Relaxed structures from a DFT study of interstitial H in amorphous In-Ga-Zn oxide (In:Ga:Zn = 3:1:2)

They can include metastable forms and reference structures, such as a clean host or a free molecule. Learned potentials proposed many of the starting structures, and made any amorphous part.

A periodic cell (Ga12HIn36O96Zn24, charge -1), relaxed in r2SCAN:
169
Lattice="13.0138 0 0 0 13.0138 0 0 0 13.0138" pbc="T T T"
O 12.328 2.745 0.008
Zn 7.309 7.398 0.117
O 2.114 0.773 0.195
O 3.342 3.179 0.413
In 5.356 4.207 0.442
In 8.637 4.223 0.385
O 7.478 12.783 0.36
O 4.823 9.681 0.483
O 10.735 0.214 0.593
O 2.036 8.139 0.617
O 4.636 12.916 0.605
Zn 10.347 8.926 0.749
In 1.346 10.05 0.958
Ga 9.121 12.47 1.073
O 6.968 2.986 1.249
Zn 11.921 11.725 1.225
In 1.129 6.421 1.321
O 9.683 10.705 1.297
O 12.45 5.148 1.363
Zn 10.748 6.073 1.527
Zn 2.876 12.93 1.744
Ga 12.405 3.341 1.757
O 4.711 7.213 1.839
O 7.415 8.329 1.812
Zn 6.177 12.698 1.899
O 9.056 5.248 2.233
O 12.568 10.11 2.188
In 5.489 9.092 2.303
O 2.601 11.116 2.309
In 2.744 3.297 2.404
O 10.378 7.781 2.372
Zn 8.294 10.076 2.429
O 10.767 2.935 2.475
O 4.869 4.347 2.57
O 2.427 5.336 2.568
O 0.776 2.706 2.688
O 6.53 10.964 2.748
O 8.985 0.059 2.823
O 12.581 12.882 2.797
In 10.852 0.943 3.034
O 3.086 1.295 3.137
O 0.448 7.116 3.172
In 6.294 3.022 3.307
Ga 4.725 6.1 3.287
In 8.382 7.187 3.288
O 6.146 0.862 3.448
In 12.079 8.544 3.529
Zn 1.022 1.023 3.667
In 9.75 4.071 3.982
O 6.368 6.564 4.138
Zn 12.869 11.406 4.138
O 8.277 9.284 4.22
O 4.643 9.372 4.171
O 8.028 2.991 4.325
In 2.868 10.701 4.352
In 1.653 6.07 4.473
O 0.81 9.69 4.541
In 8.103 0.832 4.636
In 4.428 0.818 4.779
O 8.943 5.912 4.841
O 3.692 6.538 4.769
O 10.156 1.521 4.938
In 6.426 10.599 4.875
O 1.558 12.346 4.867
O 4.932 2.927 5.037
O 11.432 4.781 5.076
O 11.207 11.584 5.182
O 1.501 4.216 5.317
O 10.961 8.33 5.258
O 0.113 1.526 5.39
O 4.575 11.8 5.351
In 9.745 10.139 5.471
O 8.031 11.795 5.57
Zn 7.185 5.853 5.74
Zn 3.132 3.416 5.769
In 4.551 8.089 5.9
In 12.696 3.472 6.087
O 3.002 1.5 6.178
In 10.406 6.398 6.209
O 1.095 7.209 6.218
Ga 1.088 9.053 6.222
In 11.296 0.424 6.288
O 6.775 1.131 6.312
O 2.926 9.596 6.304
Ga 1.465 0.464 6.424
O 6.262 9.281 6.539
O 6.592 4.567 7.034
In 5.669 2.707 7.08
O 8.034 6.848 7.305
O 9.827 4.539 7.439
O 9.326 9.494 7.389
O 12.914 0.009 7.497
O 3.752 4.176 7.471
In 4.001 11.188 7.457
In 7.517 12.616 7.498
O 9.573 0.417 7.575
Ga 7.677 8.613 7.625
O 0.011 9.5 7.607
O 11.631 2.338 7.67
Zn 9.676 2.468 7.759
O 0.102 4.751 7.842
Ga 0.33 6.618 7.773
O 4.617 7.297 7.826
O 2.41 12.473 7.798
O 11.536 7.009 7.901
Zn 5.064 5.488 7.988
Zn 11.044 9.023 8.31
O 5.659 12.037 8.322
O 1.4 2.244 8.525
In 0.408 11.342 8.465
In 8.015 5.013 8.623
In 2.058 4.261 8.686
O 4.888 1.849 8.811
Zn 2.979 1.136 8.896
O 8.178 2.825 8.943
In 11.172 4.899 9.038
O 1.714 6.524 9.041
Zn 3.194 7.791 8.982
H 8.031 10.72 9.018
O 3.678 9.829 9.073
Ga 12.714 1.932 9.188
O 8.313 11.641 9.18
Zn 10.196 12.325 9.185
O 7.283 9.099 9.377
O 11.57 11.031 9.462
O 6.027 4.912 9.67
Zn 5.311 0.116 9.935
O 9.404 5.64 10.007
O 1.515 11.367 10.115
Zn 4.961 3.254 10.178
O 10.402 8.799 10.177
O 11.864 3.288 10.282
In 5.426 9.344 10.269
O 9.958 0.778 10.409
Ga 8.446 1.825 10.434
O 3.082 3.783 10.38
O 12.821 0.751 10.64
O 12.152 6.081 10.558
O 0.829 8.85 10.593
Ga 2.402 9.854 10.672
O 3.455 0.59 10.82
O 7.033 0.674 10.805
Zn 0.86 6.995 10.909
O 3.485 8.288 10.938
In 8.666 9.668 11.075
Zn 5.923 6.033 11.161
In 12.116 9.851 11.193
O 5.492 11.278 11.185
In 10.356 6.988 11.322
Zn 7.428 11.884 11.476
In 1.373 12.712 11.632
O 6.006 7.869 11.715
In 11.2 1.443 11.894
O 5.346 2.518 12.006
Zn 2.733 4.547 12.049
In 12.282 4.573 12.046
O 8.824 2.524 12.151
O 1.173 5.621 12.304
O 2.676 10.841 12.327
O 4.298 5.684 12.363
Ga 3.731 1.506 12.465
O 8.97 8.093 12.473
O 11.747 8.322 12.607
Zn 7.004 1.621 12.74
O 10.352 5.319 12.724
O 12.997 11.235 12.659
Ga 4.44 11.28 12.718
O 7.033 5.451 12.807
In 4.019 7.736 12.902

A periodic cell (Ga12HIn36O96Zn24, charge -1), relaxed in HSE06:
169
Lattice="13.0138 0 0 0 13.0138 0 0 0 13.0138" pbc="T T T"
O 12.269 2.781 0
Zn 7.296 7.43 0.105
O 2.13 0.763 0.167
O 3.335 3.18 0.403
In 8.609 4.254 0.388
O 7.488 12.803 0.383
In 5.339 4.21 0.455
O 4.809 9.672 0.504
O 10.743 0.184 0.585
O 2.026 8.13 0.623
O 4.643 12.896 0.616
Zn 10.309 8.934 0.748
In 1.363 10.046 0.954
Ga 9.129 12.47 1.089
Zn 11.953 11.729 1.233
O 6.939 3.013 1.266
In 1.124 6.411 1.324
O 9.653 10.704 1.315
O 12.434 5.155 1.359
Zn 10.737 6.083 1.517
Zn 2.886 12.921 1.724
Ga 12.383 3.352 1.753
O 4.701 7.217 1.849
O 7.404 8.315 1.829
Zn 6.182 12.687 1.913
O 9.063 5.245 2.24
O 12.587 10.095 2.171
In 5.481 9.083 2.314
O 2.595 11.109 2.308
In 2.722 3.293 2.375
O 10.375 7.787 2.37
Zn 8.275 10.062 2.449
O 10.779 2.917 2.512
O 0.768 2.691 2.638
O 4.85 4.336 2.582
O 2.399 5.316 2.553
O 8.989 0.076 2.826
O 6.515 10.947 2.769
O 12.554 12.879 2.815
In 10.846 0.94 3.079
O 3.072 1.302 3.11
O 0.458 7.106 3.177
In 6.277 3.01 3.312
Ga 4.762 6.095 3.287
In 8.383 7.177 3.298
O 6.131 0.856 3.464
In 12.1 8.542 3.5
Zn 1.006 1.034 3.66
In 9.73 4.067 3.967
O 6.414 6.493 4.109
O 8.28 9.259 4.231
O 4.627 9.371 4.174
Zn 12.856 11.409 4.162
O 8.029 2.977 4.285
In 2.858 10.695 4.348
In 1.683 6.07 4.461
In 8.095 0.828 4.636
O 0.8 9.693 4.55
In 4.378 0.809 4.743
O 3.711 6.555 4.746
O 1.567 12.339 4.831
O 8.977 5.927 4.864
In 6.404 10.605 4.887
O 10.139 1.483 4.967
O 4.933 2.885 5.042
O 11.448 4.713 5.046
O 11.004 8.299 5.23
O 11.172 11.554 5.175
O 1.504 4.22 5.291
O 4.559 11.808 5.342
O 0.101 1.512 5.382
In 9.749 10.09 5.465
O 8.009 11.784 5.566
Zn 3.127 3.409 5.786
Zn 7.202 5.841 5.755
In 4.501 8.114 5.914
O 2.969 1.491 6.136
In 12.726 3.442 6.089
In 10.539 6.34 6.123
O 1.116 7.22 6.21
Ga 1.061 9.065 6.232
In 11.284 0.391 6.3
O 6.875 1.166 6.35
O 2.901 9.618 6.312
Ga 1.466 0.419 6.399
O 6.223 9.292 6.534
O 6.608 4.513 7.028
In 5.681 2.681 7.06
O 9.316 9.398 7.35
O 9.86 4.572 7.433
O 7.824 6.829 7.378
O 12.93 12.91 7.395
O 3.747 4.187 7.465
In 4.003 11.197 7.47
In 7.539 12.607 7.486
O 9.604 0.407 7.607
Ga 7.625 8.611 7.63
O 12.987 9.505 7.615
O 11.668 2.306 7.68
Zn 9.713 2.467 7.778
O 0.137 4.733 7.825
Ga 0.38 6.588 7.755
O 4.566 7.266 7.792
O 2.436 12.488 7.786
O 11.579 6.965 7.852
Zn 5.103 5.479 7.963
Zn 11.024 8.915 8.272
O 5.661 12.068 8.295
O 1.411 2.252 8.543
In 0.37 11.327 8.508
In 8.022 5.017 8.617
In 2.082 4.256 8.689
O 4.892 1.868 8.791
Zn 2.985 1.125 8.882
O 8.25 2.863 8.98
In 11.173 4.949 9.033
Zn 3.216 7.777 9.008
H 7.965 10.722 9.044
O 1.716 6.519 9.054
O 3.712 9.826 9.082
O 8.319 11.628 9.137
Ga 12.733 2.01 9.229
Zn 10.181 12.348 9.236
O 7.271 9.159 9.373
O 11.599 11.124 9.591
O 6.035 4.921 9.669
Zn 5.341 0.141 9.92
O 9.41 5.689 9.977
O 10.419 8.812 10.146
O 1.57 11.388 10.085
Zn 4.963 3.265 10.169
O 11.888 3.36 10.266
In 5.433 9.358 10.296
O 3.089 3.806 10.383
O 9.975 0.818 10.458
Ga 8.461 1.858 10.468
O 12.132 6.117 10.565
O 0.831 8.876 10.604
O 12.865 0.803 10.658
Ga 2.414 9.86 10.668
O 3.48 0.599 10.808
O 7.054 0.689 10.803
Zn 0.848 7.009 10.904
O 3.481 8.293 10.948
In 8.702 9.705 11.043
Zn 5.913 6.023 11.177
In 12.118 9.857 11.209
O 5.508 11.271 11.209
In 10.336 7.014 11.313
Zn 7.432 11.907 11.51
In 1.397 12.7 11.617
O 5.984 7.872 11.709
In 11.251 1.392 11.925
O 5.339 2.527 12.012
In 12.249 4.604 12.044
Zn 2.723 4.561 12.051
O 8.764 2.567 12.178
O 1.148 5.622 12.307
O 2.689 10.837 12.318
Ga 3.732 1.515 12.445
O 4.29 5.689 12.386
O 8.949 8.123 12.438
O 11.707 8.351 12.594
O 10.324 5.348 12.716
O 0.019 11.24 12.664
Ga 4.447 11.27 12.726
Zn 7 1.642 12.754
O 7.01 5.469 12.83
In 4.011 7.738 12.91
